Relaxed structures from a DFT study of these cases:
- an O vacancy with 2 N in place of 2 O beside it near the interface of amorphous SiO2 on amorphous InGaZnO4 (model 2)
- an O vacancy near the interface of amorphous SiO2 on amorphous InGaZnO4 (model 2)

They can include metastable forms and reference structures, such as a clean host or a free molecule. Learned potentials proposed many of the starting structures, and made any amorphous part.

A periodic cell (Ga20In20N2O147Si35Zn20), relaxed in r2SCAN:
244
Lattice="11 0 0 0 11 0 0 0 26.7144" pbc="T T T"
O 6.99 1.422 0.144
In 8.365 5.754 0.088
In 10.999 9 0.092
O 3.52 9.022 0.166
Zn 9.027 1.138 0.256
O 7.247 3.921 0.545
Zn 10.716 3.507 0.647
O 6.672 6.871 0.757
O 6.813 9.458 0.914
Zn 5.908 0.149 0.988
O 9.753 10.522 0.998
Ga 2.553 10.488 1.133
Zn 2.675 7.528 1.268
O 9.743 7.796 1.337
Zn 2.348 2.526 1.739
O 3.965 6.204 1.726
O 4.247 0.011 1.807
O 9.535 2.388 1.807
O 1.456 9.144 1.846
O 1.009 4.043 2.053
O 9.058 5.31 2.112
O 1.642 0.818 2.183
In 8.494 9.217 2.288
Zn 10.706 6.529 2.385
Zn 10.571 0.705 2.462
In 7.899 3.425 2.604
In 5.726 6.613 2.635
O 3.539 3.293 2.967
O 1.495 6.797 2.965
In 2.845 5.208 3.224
O 6.622 1.979 3.377
O 7.477 7.604 3.46
Ga 4.594 10.223 3.473
O 8.949 10.822 3.534
O 6.765 5.031 3.705
Ga 1.664 8.549 3.666
O 3.568 8.716 3.722
In 0.066 3.559 3.839
O 6.397 10.174 3.776
Ga 8.5 5.96 3.872
Zn 4.832 2.367 4.021
Zn 1.941 0.802 4.284
O 0.159 1.582 4.261
O 9.151 4.049 4.441
O 3.903 0.587 4.507
Ga 7.393 0.663 4.452
O 4.457 6.215 4.46
O 10.088 6.694 4.457
O 0.939 9.97 4.655
O 1.551 4.61 5.109
Zn 6.918 8.641 5.108
Zn 10.093 0.003 5.167
Ga 5.742 5.091 5.399
Ga 3.756 7.661 5.496
O 4.567 3.608 5.571
O 1.848 7.724 5.562
O 8.689 1.328 5.674
O 5.083 8.953 5.956
O 8.447 9.474 5.968
Ga 2.792 3.564 6.13
In 0.29 6.288 6.137
O 2.32 1.768 6.197
O 6.703 6.688 6.164
O 6.249 0.957 6.277
In 9.025 3.256 6.443
In 4.386 0.025 6.505
Ga 1.151 9.446 6.484
O 6.993 4.171 6.554
O 0.007 10.918 6.992
O 4.065 6.584 7.092
O 9.55 5.32 7.189
O 2.768 9.81 7.245
Zn 7.92 0.418 7.285
Ga 0.891 1.49 7.357
O 10.905 3.036 7.409
Ga 7.716 5.756 7.42
O 10.946 8.253 7.442
Zn 6.186 2.61 7.532
Zn 5.605 7.732 7.508
Ga 9.128 8.776 7.472
O 2.921 3.975 7.911
O 8.115 2.293 8.194
O 1.192 6.046 8.19
Ga 3.089 5.789 8.407
O 8.243 7.445 8.401
O 4.446 0.667 8.519
O 8.543 10.16 8.631
Zn 0.069 4.497 8.699
Zn 3.442 2.342 8.878
O 1.625 1.389 9.038
O 5.519 8.858 8.977
O 7.184 5.309 9.203
Ga 0.809 7.763 9.213
In 3.607 9.791 9.171
O 5.59 2.967 9.357
O 2.735 7.713 9.554
Zn 10.213 10.577 9.602
Ga 8.794 6.218 9.845
Ga 8.634 2.807 9.858
O 0.841 9.582 9.897
O 4.063 5.47 10.025
In 7.241 9.018 10.094
O 9.945 1.482 10.212
O 9.561 4.444 10.164
Ga 5.788 4.582 10.258
O 10.469 7.051 10.253
Ga 0.737 2.063 10.46
O 1.094 3.896 10.721
O 3.482 2.529 10.84
In 5.274 1.442 10.937
Ga 3.632 7.129 11.137
O 3.675 10.694 11.083
O 7.967 7.233 11.173
O 9.135 9.706 11.177
O 7.579 2.325 11.312
O 6.43 10.645 11.284
Ga 2.874 4.107 11.471
O 5.308 7.84 11.668
In 1.696 10.167 11.752
In 8.338 0.487 11.869
Zn 10.79 4.804 11.877
O 0.856 1.098 11.988
N 5.951 4.665 12.154
O 2.801 5.856 12.243
In 9.718 7.987 12.241
O 2.812 8.434 12.362
In 4.72 9.625 12.574
In 6.63 6.536 12.693
O 10.763 6.341 12.954
O 5.62 1.791 13.145
Zn 6.949 3.289 13.116
O 2.794 3.533 13.271
Zn 1.483 7.159 13.279
O 0.343 9.069 13.293
O 10.617 3.512 13.578
In 1.484 1.962 13.728
O 8.522 0.151 13.803
O 8.107 7.658 13.801
O 2.182 10.842 13.84
In 3.658 5.177 14.131
O 5.252 10.453 14.307
Si 5.279 1.037 14.549
O 5.303 6.467 14.454
Si 1.005 9.968 14.512
N 8.118 3.216 14.825
Si 9.676 3.773 14.822
O 10.917 0.056 15.011
O 3.864 1.616 15.149
O 2.326 6.622 15.061
Si 9.301 10.852 15.14
Si 8.227 7.989 15.39
O 1.512 2.678 15.619
O 9.05 9.339 15.65
O 6.313 1.459 15.738
O 1.496 9.026 15.721
Si 5.326 7.349 15.835
O 4.099 8.396 15.841
O 6.733 8.081 16.017
Si 7.751 2.08 16.1
Si 3.014 2.571 16.12
O 3.813 4.081 16.136
Si 2.572 7.878 16.08
O 8.873 0.921 16.25
O 10.139 4.542 16.154
O 9.038 6.836 16.16
O 5.04 6.274 17.012
Si 9.473 5.674 17.166
Si 4.545 4.812 17.44
O 3.009 2.065 17.635
O 7.872 2.611 17.637
O 2.442 7.566 17.655
O 5.798 3.96 17.901
O 8.179 5.15 17.973
O 10.53 6.194 18.262
O 0.658 0.833 18.436
Si 7.31 3.869 18.449
O 3.517 4.873 18.66
Si 1.932 1.822 18.801
Si 2.547 7.936 19.226
O 1.318 3.22 19.323
O 9.841 9.791 19.314
O 2.96 9.474 19.488
Si 10.806 0.086 19.612
Si 10.843 6.569 19.816
O 2.865 1.11 19.922
O 1.123 7.543 19.866
O 3.644 7.059 20.018
O 7.311 3.757 20.064
Si 3.769 5.462 20.16
O 9.864 1.154 20.411
O 9.674 7.45 20.52
Si 2.54 10.649 20.53
O 0.103 5.172 20.613
Si 1.238 4.013 20.732
O 5.247 5.201 20.692
Si 9.273 9.012 20.667
O 0.941 10.57 20.661
O 7.682 9.071 21.019
O 2.644 4.756 21.075
Si 6.474 4.374 21.326
O 0.99 2.868 21.846
Si 9.366 0.604 21.865
O 9.813 9.998 21.894
O 7.747 0.542 21.996
O 3.196 10.554 21.973
O 5.83 3.199 22.231
O 7.367 5.367 22.211
Si 7.221 10.007 22.294
O 5.631 9.861 22.371
O 10.027 1.532 23.003
Si 4.377 10.607 23.051
Si 0.461 2.262 23.239
O 9.626 4.957 23.424
O 8.758 7.355 23.366
O 4.87 1.084 23.459
Si 8.238 5.813 23.507
Si 5.301 2.621 23.628
O 7.834 9.691 23.77
O 1.379 1.198 24.065
O 3.95 3.364 24.198
O 0.485 3.474 24.291
O 0.933 5.998 24.314
Si 8.854 8.595 24.409
O 3.831 9.877 24.374
Si 10.771 4.886 24.535
O 6.467 2.821 24.749
O 3.225 7.314 24.833
O 7.525 5.567 24.907
O 10.301 9.075 24.862
Si 2.056 6.353 25.426
Si 3.99 8.639 25.39
O 5.581 8.335 25.463
Si 1.212 1.244 25.694
Si 3.466 3.504 25.735
O 8.15 8.092 25.817
O 2.747 4.934 25.946
O 10.214 4.905 26.08
O 10.797 1.819 26.234
O 2.395 2.335 26.278
O 1.534 10.781 26.294
Si 6.377 2.886 26.373
O 1.309 7.127 26.631
Si 6.725 8.22 26.571
O 4.772 3.156 26.675

A periodic cell (Ga20In20N2O147Si35Zn20), relaxed in r2SCAN:
244
Lattice="11 0 0 0 11 0 0 0 26.7144" pbc="T T T"
O 4.765 3.169 0.009
In 8.402 5.781 0.091
In 0.009 9.029 0.077
Zn 9.035 1.161 0.248
O 7.002 1.453 0.191
O 3.543 9.047 0.169
Zn 10.742 3.516 0.625
O 7.244 3.961 0.568
O 6.696 6.898 0.747
O 6.831 9.483 0.909
Zn 5.918 0.165 1.006
O 9.762 10.548 0.996
Ga 2.558 10.517 1.117
Zn 2.681 7.567 1.266
O 9.747 7.819 1.317
Zn 2.36 2.544 1.75
O 3.967 6.233 1.714
O 4.244 0.045 1.802
O 9.553 2.418 1.799
O 1.457 9.175 1.828
O 1.03 4.074 2.029
O 9.084 5.336 2.1
O 1.641 0.84 2.173
In 8.507 9.238 2.279
Zn 10.581 0.729 2.448
Zn 10.716 6.559 2.363
In 7.907 3.443 2.598
In 5.727 6.66 2.609
O 3.517 3.313 3.016
O 1.493 6.835 2.954
In 2.834 5.241 3.198
O 6.617 2.005 3.368
O 7.476 7.64 3.454
Ga 4.576 10.245 3.465
O 8.942 10.838 3.534
O 6.76 5.072 3.659
Ga 1.648 8.587 3.65
O 3.554 8.735 3.709
In 0.061 3.603 3.803
Ga 8.502 5.994 3.842
O 6.38 10.191 3.757
Zn 4.835 2.381 4.027
O 0.157 1.631 4.24
Zn 1.932 0.836 4.276
Ga 7.375 0.673 4.436
O 9.151 4.09 4.413
O 10.072 6.751 4.439
O 3.887 0.609 4.497
O 4.434 6.242 4.455
O 0.932 10.011 4.624
Zn 10.084 0.088 5.146
O 1.543 4.657 5.066
Zn 6.901 8.677 5.109
Ga 5.747 5.142 5.342
Ga 3.725 7.696 5.488
O 8.649 1.373 5.65
O 4.599 3.628 5.608
O 1.813 7.771 5.555
O 5.044 8.997 5.953
O 8.35 9.573 6.039
Ga 2.777 3.608 6.076
In 0.258 6.343 6.124
O 6.657 6.756 6.136
O 6.201 0.978 6.233
O 2.331 1.807 6.192
In 9.023 3.285 6.418
O 7.046 4.26 6.442
In 4.352 0.037 6.497
Ga 1.104 9.496 6.464
O 10.987 10.983 6.926
O 3.987 6.685 7.113
O 9.543 5.357 7.155
O 2.716 9.872 7.245
Zn 7.888 0.457 7.283
Ga 0.875 1.53 7.348
Zn 6.139 2.713 7.278
O 10.896 3.081 7.372
Ga 7.727 5.839 7.356
O 10.891 8.323 7.429
Zn 5.583 7.77 7.504
Ga 9.085 8.868 7.524
O 2.813 4.078 7.838
O 8.037 2.335 8.142
O 1.077 6.111 8.203
Ga 2.958 5.873 8.376
O 8.215 7.479 8.376
O 4.433 0.628 8.548
Zn 10.938 4.55 8.669
O 8.447 10.2 8.71
Zn 3.38 2.488 8.813
O 1.685 1.46 8.993
O 5.436 3.079 9.037
O 5.45 8.847 9.006
O 7.124 5.369 9.102
Ga 0.664 7.829 9.23
In 3.518 9.735 9.166
O 2.593 7.768 9.606
Ga 8.597 2.745 9.833
Ga 8.705 6.229 9.858
Zn 9.962 10.661 9.905
Ga 5.662 4.648 10.005
O 3.925 5.52 9.973
O 0.604 9.616 9.953
O 10.012 1.599 10.058
In 7.152 9.05 10.147
O 9.48 4.44 10.171
O 10.334 7.112 10.267
In 5.268 1.288 10.401
Ga 0.755 2.105 10.409
O 3.632 2.553 10.804
O 1.138 3.902 10.8
O 3.505 10.656 11.044
O 7.383 2.1 11.12
Ga 3.526 7.144 11.18
O 7.854 7.255 11.169
O 6.168 10.594 11.326
O 8.863 9.824 11.395
Ga 2.966 4.121 11.462
O 5.181 7.863 11.735
In 1.554 10.157 11.749
O 0.856 1.128 11.93
N 5.787 4.755 11.886
Zn 10.802 4.748 11.973
O 2.771 5.838 12.294
In 9.604 8.01 12.287
In 7.795 0.416 12.41
O 2.692 8.439 12.412
Zn 6.338 3.204 12.623
In 4.525 9.672 12.619
In 6.516 6.52 12.668
O 10.722 6.362 12.917
O 2.982 3.462 13.246
Zn 1.401 7.168 13.302
O 0.255 9.108 13.294
O 6.213 1.609 13.48
In 1.527 2.004 13.645
O 10.74 3.429 13.685
O 8.103 7.365 13.829
O 2.076 10.891 13.873
O 8.364 10.606 14.129
In 3.52 5.16 14.234
O 5.279 10.384 14.336
O 5.272 6.33 14.468
Si 0.925 9.974 14.542
Si 5.51 0.903 14.792
O 4.08 1.618 15.144
Si 10.028 3.446 15.129
O 2.224 6.575 15.096
O 10.794 10.919 15.184
Si 8.217 7.649 15.431
Si 9.259 10.405 15.423
N 8.732 2.57 15.459
O 1.667 2.654 15.572
O 9.301 8.8 15.727
O 1.512 9.004 15.681
Si 5.323 7.278 15.814
O 4.082 8.307 15.78
O 6.718 8.046 15.934
O 6.431 1.19 16.079
Si 3.157 2.509 16.112
Si 2.548 7.847 16.074
O 3.945 4.02 16.178
O 10.5 4.591 16.174
O 8.648 6.353 16.28
Si 7.949 1.573 16.554
O 8.725 0.153 16.736
O 5.06 6.256 17.041
Si 9.606 5.472 17.229
Si 4.787 4.725 17.439
O 3.077 1.951 17.605
O 2.424 7.569 17.648
O 6.174 3.995 17.699
O 7.85 2.108 18.096
O 8.692 4.592 18.209
O 10.539 6.357 18.21
O 0.697 0.813 18.421
Si 7.487 3.589 18.572
O 3.848 4.646 18.729
Si 1.987 1.784 18.775
Si 2.578 7.917 19.216
O 1.392 3.206 19.262
O 9.872 9.777 19.321
O 3.019 9.442 19.51
Si 10.838 0.071 19.598
Si 10.869 6.598 19.788
O 2.899 1.088 19.919
O 3.698 6.99 19.895
O 1.173 7.538 19.901
O 7.22 3.682 20.156
Si 3.858 5.417 20.161
O 9.916 1.153 20.401
O 0.117 5.155 20.508
O 9.714 7.454 20.549
Si 2.573 10.628 20.529
O 0.975 10.544 20.641
Si 1.262 4.01 20.665
Si 9.303 9.014 20.678
O 5.269 5.284 20.875
O 2.656 4.765 21.014
O 7.71 9.078 21.028
Si 6.473 4.371 21.412
O 1.008 2.887 21.805
Si 9.402 0.618 21.852
O 9.842 10.011 21.901
O 7.781 0.561 21.98
O 3.214 10.563 21.981
O 7.428 5.341 22.247
O 5.812 3.198 22.3
Si 7.246 10.032 22.286
O 5.655 9.898 22.369
O 10.058 1.558 22.985
Si 4.39 10.613 23.061
Si 0.495 2.285 23.208
O 9.683 4.991 23.419
O 8.781 7.378 23.367
O 4.864 1.081 23.522
Si 8.29 5.829 23.52
Si 5.289 2.619 23.686
O 7.851 9.72 23.767
O 1.405 1.219 24.048
O 3.941 3.372 24.242
O 0.533 3.492 24.269
O 0.981 6.016 24.315
Si 8.875 8.625 24.4
O 3.831 9.861 24.365
Si 10.822 4.902 24.531
O 6.458 2.834 24.798
O 10.322 9.11 24.85
O 7.58 5.579 24.921
O 3.27 7.302 24.866
Si 2.08 6.365 25.447
Si 4.015 8.646 25.397
O 5.608 8.364 25.458
Si 1.216 1.26 25.675
Si 3.463 3.517 25.775
O 8.176 8.126 25.811
O 2.744 4.944 25.994
O 10.256 4.92 26.072
O 10.796 1.832 26.208
O 2.389 2.344 26.296
O 1.539 10.798 26.278
Si 6.374 2.91 26.417
O 1.318 7.155 26.631
Si 6.752 8.248 26.563

A periodic cell (Ga20In20N2O147Si35Zn20, charge +1, net moment 1 μB), relaxed in r2SCAN:
244
Lattice="11 0 0 0 11 0 0 0 26.7144" pbc="T T T"
O 6.998 1.447 0.144
In 8.388 5.784 0.061
In 0.007 9.028 0.057
Zn 9.036 1.16 0.225
O 3.54 9.034 0.176
O 7.263 3.947 0.52
Zn 10.732 3.526 0.605
O 6.694 6.894 0.738
O 6.804 9.478 0.897
Zn 5.901 0.168 0.96
O 9.753 10.542 0.973
Ga 2.558 10.509 1.108
Zn 2.669 7.546 1.244
O 9.75 7.808 1.292
Zn 2.374 2.546 1.699
O 3.957 6.216 1.698
O 4.242 0.048 1.793
O 9.56 2.411 1.796
O 1.448 9.171 1.818
O 1.033 4.074 2.009
O 9.076 5.331 2.077
O 1.636 0.847 2.152
In 8.502 9.219 2.242
Zn 10.718 6.544 2.333
Zn 10.581 0.714 2.424
In 7.9 3.441 2.56
In 5.718 6.651 2.588
O 3.515 3.297 2.995
O 1.489 6.823 2.956
In 2.833 5.223 3.184
O 6.613 1.999 3.341
O 7.468 7.635 3.441
Ga 4.571 10.248 3.456
O 8.956 10.808 3.512
O 6.756 5.062 3.639
Ga 1.64 8.584 3.631
O 3.547 8.736 3.701
In 0.06 3.576 3.77
Ga 8.497 5.988 3.812
O 6.372 10.18 3.753
Zn 4.83 2.371 4.012
Zn 1.932 0.819 4.235
O 0.171 1.615 4.258
Ga 7.389 0.653 4.367
O 9.153 4.067 4.384
O 4.437 6.239 4.432
O 10.067 6.74 4.418
O 3.866 0.607 4.486
O 0.932 10.001 4.627
Zn 10.095 0.069 5.136
O 1.546 4.622 5.078
Zn 6.881 8.673 5.093
Ga 5.74 5.13 5.316
Ga 3.724 7.696 5.457
O 8.622 1.32 5.619
O 4.59 3.621 5.602
O 1.809 7.772 5.554
O 5.022 9.005 5.962
O 8.333 9.551 6.046
Ga 2.781 3.593 6.115
In 0.28 6.315 6.069
O 6.66 6.742 6.125
O 6.152 0.974 6.243
O 2.389 1.772 6.284
In 9.011 3.23 6.363
O 7.047 4.238 6.41
In 4.288 0.081 6.515
Ga 1.109 9.465 6.465
O 10.981 10.941 6.939
O 9.554 5.314 7.101
O 3.971 6.657 7.066
Zn 7.827 0.4 7.24
Zn 6.125 2.702 7.248
O 10.886 3 7.323
Ga 7.738 5.802 7.312
O 2.694 9.88 7.294
Ga 0.891 1.468 7.38
O 10.889 8.291 7.449
Zn 5.56 7.735 7.466
Ga 9.086 8.845 7.514
O 2.836 4.069 7.887
O 8.034 2.285 8.096
O 1.093 6.069 8.175
Ga 3.002 5.875 8.388
O 8.263 7.425 8.37
Zn 10.926 4.51 8.515
O 4.434 0.623 8.621
O 8.384 10.149 8.708
Zn 3.356 2.459 8.858
O 5.446 3.071 9.018
O 5.42 8.723 9.026
O 1.653 1.442 9.064
O 7.127 5.321 9.071
Ga 0.653 7.746 9.21
In 3.564 9.713 9.182
O 2.563 7.72 9.599
Ga 8.58 2.688 9.782
Ga 8.677 6.173 9.802
O 4.121 5.654 9.937
Zn 9.866 10.607 9.913
Ga 5.68 4.608 9.997
O 0.426 9.47 10.048
O 9.968 1.521 10.079
O 9.476 4.384 10.058
In 7.1 8.996 10.138
O 10.4 6.886 10.307
In 5.333 1.387 10.444
Ga 0.674 2.048 10.468
O 3.72 2.654 10.837
O 1.097 3.846 10.812
O 7.377 2.117 11.088
O 3.4 10.572 11.063
Ga 3.534 7.086 11.165
O 7.86 7.172 11.153
O 6.059 10.564 11.267
O 8.749 9.737 11.412
Zn 10.784 5.058 11.542
Ga 2.777 3.926 11.658
In 1.477 10.092 11.732
O 5.139 7.888 11.813
N 6.284 4.642 11.902
O 0.857 1.094 12.006
In 9.607 7.983 12.241
In 7.637 0.378 12.306
O 2.909 5.692 12.307
O 2.597 8.293 12.382
In 6.502 6.612 12.699
In 4.356 9.675 12.697
O 10.663 6.302 12.947
Zn 6.991 3.291 13.149
O 5.945 1.69 13.316
Zn 1.352 7.101 13.332
O 2.766 3.355 13.416
O 0.21 9.055 13.362
O 8.994 0.614 13.698
In 1.229 1.918 13.827
O 10.647 3.45 13.751
O 8.06 7.603 13.799
O 2.235 10.68 13.807
In 3.393 5.077 14.333
O 5.428 10.386 14.272
O 5.241 6.223 14.434
Si 1.028 9.889 14.531
Si 5.441 0.947 14.684
N 8.059 3.335 14.885
Si 9.64 3.858 14.876
O 0.045 0.031 15.12
Si 9.411 0.021 15.107
O 4.013 1.494 15.231
O 2.131 6.521 15.158
Si 8.158 8.085 15.355
O 8.795 9.559 15.424
O 1.581 2.497 15.72
O 4.032 8.243 15.664
Si 5.276 7.209 15.759
O 1.461 8.946 15.753
O 6.474 1.324 15.887
O 6.645 8.008 15.933
O 10.081 4.746 16.132
Si 2.524 7.799 16.113
O 9.053 1.086 16.246
Si 7.831 2.152 16.165
Si 3.09 2.405 16.179
O 3.817 3.966 16.194
O 9.086 7.12 16.244
O 4.977 6.21 16.986
Si 9.432 5.854 17.174
Si 4.543 4.744 17.479
O 3.1 1.949 17.708
O 7.987 2.726 17.674
O 2.511 7.571 17.693
O 5.825 3.932 17.924
O 8.098 5.307 17.906
O 10.504 6.261 18.29
O 0.695 0.803 18.465
Si 7.35 3.972 18.456
O 3.522 4.847 18.692
Si 1.966 1.787 18.846
O 1.361 3.213 19.305
Si 2.572 7.943 19.272
O 9.839 9.783 19.326
O 2.986 9.478 19.529
Si 10.818 0.068 19.632
Si 10.851 6.59 19.848
O 1.137 7.555 19.881
O 2.854 1.107 20.019
O 7.39 3.871 20.064
O 3.655 7.047 20.052
Si 3.773 5.451 20.191
O 9.88 1.153 20.411
O 0.118 5.169 20.589
O 9.69 7.459 20.572
Si 2.533 10.63 20.588
Si 1.246 4.003 20.717
O 5.259 5.199 20.689
Si 9.269 9.018 20.691
O 0.935 10.526 20.684
O 7.675 9.076 21.022
O 2.646 4.744 21.097
Si 6.513 4.427 21.331
O 0.969 2.857 21.818
Si 9.356 0.622 21.863
O 9.799 10.016 21.91
O 7.735 0.561 21.969
O 3.164 10.511 22.038
O 5.901 3.228 22.222
O 7.367 5.454 22.208
Si 7.209 10.029 22.284
O 5.62 9.878 22.363
O 10.008 1.553 23.004
Si 4.383 10.631 23.066
Si 0.449 2.275 23.223
O 4.874 1.124 23.407
O 9.63 4.997 23.399
O 8.786 7.406 23.362
Si 8.254 5.87 23.498
Si 5.33 2.649 23.603
O 7.817 9.731 23.766
O 1.379 1.217 24.042
O 3.982 3.401 24.17
O 0.488 3.499 24.26
O 0.942 6.027 24.283
Si 8.86 8.652 24.396
O 3.879 9.95 24.43
Si 10.781 4.915 24.504
O 6.486 2.83 24.737
O 3.215 7.368 24.808
O 10.304 9.151 24.841
O 7.538 5.612 24.894
Si 2.061 6.385 25.395
O 5.586 8.327 25.447
Si 4.003 8.667 25.392
Si 1.226 1.267 25.669
Si 3.483 3.538 25.703
O 8.165 8.139 25.804
O 2.763 4.969 25.91
O 10.231 4.93 26.052
O 10.81 1.837 26.215
O 2.408 2.366 26.247
O 1.552 10.804 26.27
Si 6.386 2.909 26.357
Si 6.734 8.242 26.547
O 1.308 7.148 26.607
O 4.781 3.188 26.657

A periodic cell (Ga20In20N2O147Si35Zn20, charge +1, net moment 1 μB), relaxed in r2SCAN:
244
Lattice="11 0 0 0 11 0 0 0 26.7144" pbc="T T T"
In 8.39 5.791 0.08
In -0.001 9.014 0.063
Zn 9.026 1.146 0.231
O 6.997 1.45 0.165
O 3.533 9.021 0.177
O 7.239 3.958 0.549
Zn 10.723 3.509 0.607
O 6.671 6.891 0.739
O 6.807 9.478 0.899
Zn 5.901 0.167 0.974
O 9.745 10.528 0.98
Ga 2.546 10.498 1.105
Zn 2.663 7.542 1.258
O 9.73 7.791 1.285
Zn 2.353 2.531 1.718
O 3.943 6.202 1.706
O 4.232 0.037 1.781
O 9.547 2.403 1.795
O 1.438 9.161 1.82
O 1.02 4.063 2.01
O 9.068 5.321 2.083
O 1.624 0.829 2.153
Zn 10.703 6.54 2.338
In 8.492 9.206 2.251
Zn 10.568 0.702 2.424
In 7.884 3.426 2.567
In 5.701 6.642 2.594
O 3.484 3.282 3.022
O 1.473 6.817 2.951
In 2.806 5.214 3.183
O 6.597 1.978 3.334
O 7.449 7.622 3.442
Ga 4.556 10.225 3.437
O 8.931 10.793 3.519
O 6.733 5.052 3.64
Ga 1.633 8.573 3.635
O 3.54 8.713 3.698
In 0.03 3.571 3.764
Ga 8.48 5.977 3.813
O 6.353 10.159 3.754
Zn 4.819 2.352 4.006
Zn 1.913 0.814 4.24
O 0.141 1.607 4.234
Ga 7.358 0.638 4.384
O 9.124 4.067 4.378
O 10.046 6.75 4.403
O 3.857 0.586 4.468
O 4.403 6.214 4.455
O 0.918 9.991 4.62
Zn 10.073 0.074 5.126
O 1.516 4.623 5.056
Zn 6.866 8.655 5.098
Ga 5.724 5.117 5.316
Ga 3.704 7.671 5.48
O 1.796 7.755 5.549
O 8.607 1.326 5.613
O 4.581 3.595 5.606
O 5.006 8.975 5.965
Ga 2.753 3.567 6.056
In 0.245 6.327 6.062
O 6.625 6.741 6.121
O 8.288 9.562 6.069
O 6.144 0.956 6.216
O 2.327 1.76 6.205
In 8.966 3.237 6.358
O 7.021 4.241 6.422
In 4.294 0.028 6.473
Ga 1.086 9.475 6.457
O 10.956 10.953 6.923
O 9.524 5.334 7.059
O 3.945 6.671 7.131
Zn 7.823 0.395 7.24
Zn 6.074 2.694 7.227
Ga 0.846 1.502 7.33
O 10.837 3.03 7.311
Ga 7.715 5.823 7.315
O 2.682 9.86 7.264
O 10.879 8.301 7.425
Zn 5.56 7.738 7.494
Ga 9.08 8.851 7.519
O 2.761 4.034 7.826
O 7.973 2.272 8.091
O 1.043 6.093 8.197
Ga 2.909 5.817 8.351
O 8.257 7.427 8.354
Zn 10.835 4.55 8.523
O 4.402 0.595 8.551
O 8.421 10.163 8.729
Zn 3.332 2.457 8.837
O 1.615 1.496 9.004
O 5.363 3.072 8.995
O 5.452 8.787 9.022
O 7.06 5.387 9.058
Ga 0.64 7.795 9.219
In 3.54 9.689 9.155
O 2.56 7.782 9.664
Ga 8.549 2.738 9.752
Ga 8.708 6.186 9.818
Ga 5.613 4.657 9.924
Zn 9.931 10.653 9.902
O 9.441 4.407 9.983
O 3.84 5.484 9.975
O 0.535 9.572 9.957
O 9.937 1.587 10.104
In 7.15 9.021 10.148
O 10.347 7.058 10.302
In 5.275 1.26 10.356
Ga 0.675 2.119 10.421
O 3.639 2.493 10.865
O 1.194 3.817 11.025
O 3.516 10.612 11.049
O 7.327 2.11 11.065
O 7.858 7.218 11.124
Ga 3.497 7.154 11.21
O 6.173 10.579 11.34
O 8.85 9.796 11.444
Ga 3.096 4.136 11.472
In 1.558 10.098 11.696
N 5.655 4.773 11.822
O 5.162 7.866 11.77
O 0.817 1.038 11.884
In 9.65 7.973 12.224
Zn 0.098 4.782 12.252
O 2.766 5.83 12.34
In 7.804 0.437 12.361
Zn 6.246 3.213 12.506
O 2.723 8.45 12.482
In 6.515 6.492 12.599
In 4.55 9.701 12.662
O 10.785 6.424 13.034
O 3.146 3.457 13.324
O 0.316 9.184 13.327
O 6.172 1.667 13.438
In 1.73 1.987 13.418
Zn 1.441 7.264 13.427
O 8.097 7.354 13.732
O 0.011 3.39 13.794
O 2.185 10.963 13.869
O 8.616 0.139 14.158
In 3.607 5.218 14.229
O 5.368 10.451 14.378
O 5.402 6.255 14.496
Si 1.053 10.024 14.553
Si 5.563 0.991 14.799
O 2.328 6.592 15.153
O 4.093 1.632 15.251
Si 8.359 7.579 15.317
O 10.948 10.908 15.321
Si 10.847 3.235 15.404
Si 9.379 10.461 15.381
O 9.332 8.848 15.456
O 1.513 2.6 15.583
O 1.734 9.047 15.633
N 9.35 2.47 15.759
O 4.27 8.246 15.831
Si 5.473 7.17 15.864
O 6.634 1.396 15.96
O 9.071 6.325 16.022
O 6.913 7.845 16.019
Si 3.082 2.512 16.143
Si 2.707 7.869 16.109
O 3.817 4.022 16.218
O 10.816 4.466 16.458
Si 8.137 1.514 16.596
O 8.731 0.021 16.754
O 5.143 6.144 17.069
Si 9.733 5.452 17.203
Si 4.733 4.652 17.484
O 2.939 1.936 17.605
O 2.511 7.622 17.676
O 6.058 3.804 17.751
O 8.546 4.688 17.975
O 8.006 2.158 18.071
O 10.502 6.356 18.287
O 0.619 0.825 18.462
Si 7.481 3.613 18.529
O 3.765 4.654 18.746
Si 1.906 1.785 18.833
O 1.345 3.223 19.297
Si 2.601 7.93 19.262
O 9.828 9.768 19.361
Si 10.79 0.059 19.649
O 3.035 9.452 19.572
O 2.856 1.095 19.939
Si 10.869 6.613 19.852
O 1.177 7.551 19.901
O 3.695 6.982 19.953
O 7.307 3.728 20.12
Si 3.84 5.403 20.193
O 9.874 1.148 20.443
O 0.119 5.173 20.57
O 9.723 7.462 20.619
Si 2.548 10.636 20.572
Si 1.246 4.013 20.716
Si 9.274 9.011 20.731
O 0.95 10.53 20.659
O 5.285 5.232 20.819
O 2.655 4.743 21.062
O 7.681 9.065 21.059
Si 6.505 4.363 21.387
O 0.975 2.867 21.821
Si 9.354 0.618 21.897
O 9.812 10.017 21.94
O 7.734 0.552 22.002
O 3.176 10.602 22.026
O 7.422 5.357 22.23
O 5.854 3.175 22.262
Si 7.201 10.021 22.31
O 5.609 9.878 22.375
O 10.011 1.566 23.021
Si 4.371 10.623 23.087
Si 0.459 2.277 23.231
O 9.668 4.991 23.412
O 8.767 7.385 23.365
O 4.885 1.084 23.52
Si 8.278 5.835 23.515
Si 5.311 2.624 23.661
O 7.811 9.715 23.788
O 1.379 1.205 24.044
O 3.957 3.377 24.206
O 0.516 3.491 24.279
O 0.965 6.014 24.297
Si 8.852 8.626 24.405
O 3.816 9.886 24.397
Si 10.806 4.905 24.527
O 6.476 2.847 24.773
O 3.248 7.311 24.842
O 10.298 9.119 24.844
O 7.562 5.581 24.91
Si 2.07 6.36 25.425
O 5.59 8.353 25.444
Si 3.997 8.642 25.397
Si 1.212 1.247 25.672
Si 3.465 3.511 25.74
O 8.157 8.115 25.813
O 2.743 4.938 25.958
O 10.241 4.925 26.067
O 10.794 1.819 26.21
O 2.393 2.335 26.27
O 1.534 10.782 26.267
Si 6.375 2.91 26.391
O 1.307 7.14 26.617
Si 6.727 8.24 26.554
O 4.765 3.162 26.692
